Relaxed structures from a DFT study of interstitial Cl in amorphous In-Zn oxide (In:Zn = 2:1)

They can include metastable forms and reference structures, such as a clean host or a free molecule. Learned potentials proposed many of the starting structures, and made any amorphous part.

A periodic cell (ClIn48O96Zn24, charge -1), relaxed in r2SCAN:
169
Lattice="13.0828 0 0 0 13.0828 0 0 0 13.0828" pbc="T T T"
In 8.222 7.581 0.003
Zn 1.995 7.657 0.058
Zn 9.67 3.735 0.154
O 4.976 11.411 0.32
O 10.489 1.92 0.392
O 6.033 7.906 0.454
O 0.068 7.856 0.588
O 5.468 1.215 0.699
O 0.316 2.969 0.65
O 8.035 12.94 0.747
O 8.168 9.645 0.802
O 3.02 3.211 0.918
O 11.022 4.986 0.919
O 3.227 8.894 0.934
O 0.493 11.012 0.928
O 10.757 10.727 0.966
O 2.347 0.138 1.116
O 10.317 7.803 1.093
In 6.128 9.939 1.102
O 8.129 2.972 1.204
O 5.405 5.238 1.322
Zn 4.258 12.931 1.478
Zn 1.726 1.881 1.641
O 8.016 6.263 1.669
O 1.208 5.351 1.946
In 7.057 1.159 2.068
In 3.37 5.052 2.052
Zn 10.161 1.642 2.275
In 12.662 4.061 2.293
In 7.108 4.346 2.316
In 9.746 9.424 2.329
In 12.09 11.512 2.324
Zn 1.859 11.723 2.259
Zn 0.336 7.149 2.381
In 5.853 7.126 2.419
In 10.06 6.184 2.465
O 3.39 10.817 2.862
O 11.223 0.13 3.09
O 11.101 3.096 3.109
O 3.883 6.866 3.113
O 6.062 9.212 3.069
In 3.068 8.764 3.165
O 5.142 0.049 3.263
O 0.922 2.196 3.432
O 12.066 6.018 3.409
O 8.691 1.02 3.539
O 8.686 10.86 3.463
O 6.412 2.636 3.561
O 1.048 8.451 3.607
O 0.563 11.906 3.734
O 3.719 3.865 3.768
O 9.065 4.869 3.839
O 11.403 9.952 3.77
O 6.39 5.706 3.895
O 9.262 7.903 3.892
In 4.682 11.302 4.341
Zn 4.759 1.637 4.386
In 9.707 12.374 4.409
In 12.811 0.717 4.495
Zn 0.235 9.985 4.453
In 7.48 9.652 4.649
Zn 2.174 3.067 4.669
In 10.407 3.683 4.944
In 8.075 6.398 4.867
In 4.915 4.848 5.098
In 7.633 1.864 5.192
Zn 10.555 8.849 5.231
O 3.829 9.305 5.193
In 13.001 6.151 5.291
O 11.605 2.07 5.627
O 6.299 11.048 5.625
O 6.833 7.932 5.723
O 1.205 4.343 5.776
O 3.47 2.116 5.858
O 11.316 12.466 5.874
O 5.945 1.106 6.02
O 3.715 12.041 6.082
O 11.636 7.633 6.25
O 8.988 9.622 6.223
O 8.648 12.972 6.164
O 9.071 2.792 6.35
O 6.35 3.912 6.288
O 11.627 4.781 6.256
O 0.641 10.323 6.329
O 0.694 0.742 6.432
O 4.089 6.082 6.492
O 1.255 7.063 6.531
In 4.915 7.988 6.602
O 8.734 6.061 6.758
In 2.689 10.267 6.804
In 12.904 3.072 6.931
Zn 12.816 11.99 7.019
In 2.63 0.524 7.057
In 10.321 0.938 7.085
In 5.676 12.432 7.096
Zn 0.121 8.5 7.241
In 5.218 2.544 7.533
In 2.264 5.474 7.458
In 8.137 8.074 7.613
In 8.705 11.27 7.573
In 7.998 4.225 7.705
In 10.833 6.122 7.706
O 3.757 8.978 7.955
O 4.438 0.655 8.269
Cl 11.265 9.85 8.341
O 11.565 1.988 8.414
O 0.954 3.902 8.483
O 3.857 3.895 8.482
O 6.228 8.013 8.476
O 2.451 11.66 8.45
O 7.032 2.562 8.631
O 6.876 11.813 8.632
O 9.91 4.426 8.723
O 9.677 12.699 8.774
O 1.045 8.939 8.892
O 12.468 6.206 8.996
O 9.511 7.152 8.957
O 8.47 9.706 8.991
O 12.709 12.314 8.967
O 1.922 1.141 9.138
Zn 2.39 2.936 9.377
O 2.538 6.33 9.436
O 7.322 5.15 9.625
In 13.015 1.18 9.775
In 3.626 8.192 9.839
In 1.038 10.786 9.786
Zn 10.527 3.03 9.886
Zn 12.89 4.603 9.973
In 3.42 12.892 9.971
Zn 6.676 6.906 10.051
In 6.695 9.991 10.092
Zn 8.11 12.907 10.101
In 0.6 7.395 10.248
In 4.035 4.961 10.322
Zn 9.178 5.447 10.307
In 11.049 11.723 10.258
In 9.817 8.473 10.453
In 7.149 3.171 10.634
O 4.716 9.798 10.704
O 12.235 2.986 10.799
O 4.91 6.754 10.884
O 7.656 8.248 11.133
O 2.686 3.535 11.205
O 7.442 1.229 11.298
O 9.187 3.567 11.303
O 11.915 8.118 11.255
O 12.77 10.992 11.335
O 2.387 11.599 11.332
O 4.522 0.729 11.363
O 2.144 8.572 11.364
O 7.267 11.514 11.43
O 5.43 3.892 11.541
O 10.173 10.165 11.497
O 9.855 12.864 11.498
O 0.25 5.647 11.658
O 0.117 0.659 11.754
O 9.659 6.566 11.798
Zn 6.141 12.995 12.265
In 3.497 10.164 12.388
In 4.278 2.445 12.517
Zn 8.948 1.188 12.553
Zn 12.163 2.012 12.582
Zn 0.974 12.304 12.587
In 11.624 6.557 12.694
In 1.559 4.42 12.788
Zn 4.929 6.398 12.811
In 12.163 9.642 12.772
In 8.97 11.344 12.779
O 3.014 5.983 13.072

A periodic cell (ClIn48O96Zn24, charge -1), relaxed in HSE06:
169
Lattice="13.0828 0 0 0 13.0828 0 0 0 13.0828" pbc="T T T"
O 3.006 5.998 0.023
In 8.227 7.584 0.013
Zn 1.991 7.683 0.055
Zn 9.662 3.74 0.154
O 4.995 11.388 0.325
O 10.5 1.936 0.383
O 6.043 7.899 0.463
O 0.054 7.869 0.593
O 5.488 1.214 0.695
O 0.327 2.993 0.651
O 8.066 12.951 0.735
O 8.166 9.653 0.796
O 3.034 3.222 0.912
O 11.016 5.009 0.925
O 3.223 8.928 0.914
O 0.472 11.033 0.918
O 10.758 10.71 0.967
O 2.361 0.141 1.119
O 10.294 7.801 1.108
In 6.132 9.92 1.109
O 8.122 3.002 1.215
O 5.405 5.236 1.339
Zn 4.277 12.928 1.475
Zn 1.739 1.891 1.65
O 8.012 6.261 1.672
In 7.096 1.192 2.033
O 1.208 5.349 1.961
In 3.371 5.064 2.063
Zn 1.859 11.722 2.247
Zn 10.212 1.631 2.273
In 12.641 4.096 2.26
In 7.1 4.354 2.331
In 9.74 9.424 2.332
In 12.088 11.493 2.327
In 5.87 7.117 2.422
Zn 0.339 7.159 2.389
In 10.052 6.195 2.476
O 3.384 10.812 2.883
O 11.244 0.114 3.095
O 11.129 3.101 3.116
O 3.899 6.892 3.085
O 6.095 9.189 3.058
In 3.085 8.772 3.168
O 5.109 0.047 3.276
O 0.956 2.153 3.45
O 12.067 6.029 3.413
O 8.708 0.997 3.516
O 8.706 10.839 3.493
O 6.446 2.616 3.565
O 1.076 8.469 3.586
O 0.558 11.893 3.719
O 3.717 3.906 3.787
O 11.408 9.94 3.765
O 9.088 4.893 3.857
O 6.4 5.706 3.907
O 9.262 7.896 3.892
Zn 4.782 1.637 4.396
Zn 0.252 9.987 4.449
In 4.652 11.33 4.356
In 9.726 12.365 4.401
In 12.835 0.707 4.498
Zn 2.177 3.075 4.678
In 7.456 9.666 4.662
In 10.405 3.669 4.938
In 8.078 6.411 4.875
In 4.92 4.864 5.113
In 7.661 1.796 5.177
Zn 10.536 8.848 5.23
O 3.836 9.315 5.213
In 12.964 6.134 5.303
O 11.63 2.071 5.631
O 6.288 11.082 5.599
O 6.82 7.941 5.721
O 1.178 4.334 5.785
O 3.48 2.108 5.857
O 11.321 12.465 5.865
O 5.967 1.115 6.039
O 3.721 12.037 6.114
O 8.672 12.967 6.149
O 8.961 9.621 6.234
O 9.06 2.783 6.319
O 6.315 3.945 6.327
O 11.594 4.783 6.261
O 11.612 7.625 6.259
O 0.664 10.303 6.332
O 0.716 0.666 6.414
O 4.059 6.097 6.474
O 1.216 7.036 6.529
In 4.907 7.984 6.61
O 8.712 6.072 6.766
In 2.7 10.268 6.825
In 12.871 3.111 6.942
Zn 12.834 11.977 7.011
In 2.639 0.533 7.051
In 10.344 0.919 7.07
In 5.677 12.442 7.098
Zn 0.113 8.496 7.236
In 5.224 2.549 7.539
In 2.252 5.485 7.454
In 8.121 8.073 7.618
In 8.703 11.261 7.579
In 7.99 4.228 7.696
In 10.82 6.13 7.719
O 3.721 8.938 7.962
O 4.433 0.66 8.269
Cl 11.232 9.866 8.329
O 11.567 1.977 8.399
O 0.943 3.916 8.476
O 3.857 3.884 8.484
O 6.219 7.989 8.459
O 2.456 11.653 8.471
O 7.033 2.578 8.629
O 6.878 11.808 8.611
O 9.896 4.43 8.711
O 9.68 12.689 8.757
O 0.992 8.944 8.906
O 12.439 6.208 9.022
O 9.504 7.166 8.957
O 8.444 9.699 8.992
O 12.703 12.305 8.971
O 1.909 1.151 9.129
Zn 2.373 2.949 9.377
O 2.537 6.317 9.426
O 7.323 5.149 9.628
In 13.005 1.166 9.765
In 3.625 8.165 9.846
In 1.038 10.784 9.787
Zn 10.523 3.038 9.87
Zn 12.909 4.61 9.991
Zn 6.661 6.905 10.049
In 3.396 12.915 9.968
In 6.704 9.988 10.114
Zn 8.119 12.902 10.091
In 0.58 7.402 10.25
In 11.049 11.7 10.245
In 4.038 4.943 10.308
Zn 9.168 5.45 10.308
In 9.804 8.465 10.463
In 7.155 3.172 10.625
O 4.736 9.753 10.708
O 12.23 2.977 10.772
O 4.897 6.724 10.884
O 7.655 8.24 11.143
O 2.68 3.556 11.206
O 7.457 1.234 11.28
O 9.182 3.572 11.299
O 11.907 8.125 11.271
O 2.144 8.556 11.343
O 12.767 10.982 11.323
O 2.396 11.588 11.324
O 4.494 0.722 11.375
O 7.271 11.52 11.421
O 5.424 3.857 11.515
O 10.163 10.16 11.486
O 9.864 12.841 11.48
O 0.117 0.66 11.738
O 0.248 5.655 11.678
O 9.66 6.575 11.805
Zn 6.15 13.012 12.25
In 3.521 10.168 12.369
Zn 8.978 1.172 12.529
In 4.283 2.442 12.52
Zn 12.186 2.033 12.569
Zn 0.985 12.312 12.577
In 11.621 6.574 12.703
In 1.577 4.436 12.796
Zn 4.913 6.414 12.825
In 12.165 9.655 12.768
In 8.971 11.34 12.769
